Relaxed surfaces of LaGe (Pnma)

Miller indices refer to the conventional cell with roughly a = 8.5 Å, b = 4.1 Å, c = 6.1 Å. A slab's termination, or an adsorbate's site, needn't be the most stable one. Unless it was free, the lattice is the bulk crystal's, which may come from another functional.

A (001) slab (8 Ge and 8 La atoms), relaxed in r2SCAN:
16
Lattice="4.1474 0 0 0 8.4954 0 0 0 26.4665" pbc="T T F"
La 3.111 5.832 7.863
Ge 1.037 7.931 8.221
La 3.111 1.398 9.279
Ge 1.037 3.897 9.387
Ge 3.111 4.468 10.878
La 1.037 6.865 10.992
Ge 3.111 0.292 12.406
La 1.037 2.688 12.505
La 3.111 5.807 13.962
Ge 1.037 8.203 14.061
La 3.111 1.63 15.475
Ge 1.037 4.028 15.588
Ge 3.111 4.599 17.079
La 1.037 7.097 17.187
Ge 3.111 0.565 18.245
La 1.037 2.664 18.604

A (001) slab (14 Ge and 14 La atoms, net moment 0.4 μB), relaxed in r2SCAN:
28
Lattice="4.1474 0 0 0 16.9909 0 0 0 26.4246" pbc="T T F"
La 3.111 10.233 8.044
Ge 1.037 12.506 8.062
La 1.037 6.829 9.293
La 1.037 15.331 9.273
Ge 3.111 12.996 9.629
Ge 3.111 4.702 9.842
Ge 3.111 0.221 10.774
La 1.037 2.733 10.776
Ge 3.111 8.746 10.782
La 1.037 11.189 11.078
Ge 1.037 16.647 12.287
Ge 1.037 8.181 12.419
La 3.111 14.258 12.457
La 3.111 5.838 12.566
La 3.111 1.535 13.862
La 3.111 10.046 13.981
Ge 1.037 3.902 14.051
Ge 1.037 12.426 14.097
La 1.037 15.453 15.319
Ge 3.111 4.449 15.584
La 1.037 6.951 15.714
Ge 3.111 13.004 15.687
Ge 3.111 0.272 16.727
Ge 3.111 8.931 16.692
La 1.037 2.6 17.078
La 1.037 11.089 17.211
Ge 1.037 16.796 18.31
La 3.111 14.543 18.408

A (001) slab with Ge2 beyond the crystal's formula (18 Ge and 16 La atoms), relaxed in r2SCAN:
34
Lattice="8.2948 0 0 0 8.4954 0 0 0 29.4894" pbc="T T F"
Ge 3.101 8.475 8.112
La 3.106 5.64 9.337
La 7.255 5.82 9.358
Ge 5.09 7.93 9.644
Ge 1.124 7.927 9.662
La 7.253 1.402 10.746
La 3.108 1.469 10.864
Ge 0.991 3.878 10.918
Ge 5.225 3.882 10.912
Ge 3.106 4.498 12.401
Ge 7.257 4.496 12.399
La 1.027 6.877 12.507
La 5.191 6.875 12.486
Ge 3.115 0.274 13.944
Ge 7.246 0.297 13.874
La 1.033 2.68 14.022
La 5.184 2.695 14.013
La 3.111 5.8 15.477
La 7.261 5.816 15.467
Ge 5.18 8.222 15.545
Ge 1.048 8.198 15.616
La 3.104 1.62 17.003
La 7.268 1.619 16.983
Ge 1.037 3.999 17.091
Ge 5.189 3.998 17.089
Ge 3.07 4.614 18.578
Ge 7.304 4.617 18.571
La 5.187 7.027 18.626
La 1.042 7.094 18.743
Ge 3.205 0.565 19.845
Ge 7.171 0.568 19.827
La 1.04 2.676 20.132
La 5.189 2.855 20.152
Ge 5.194 0.021 21.378
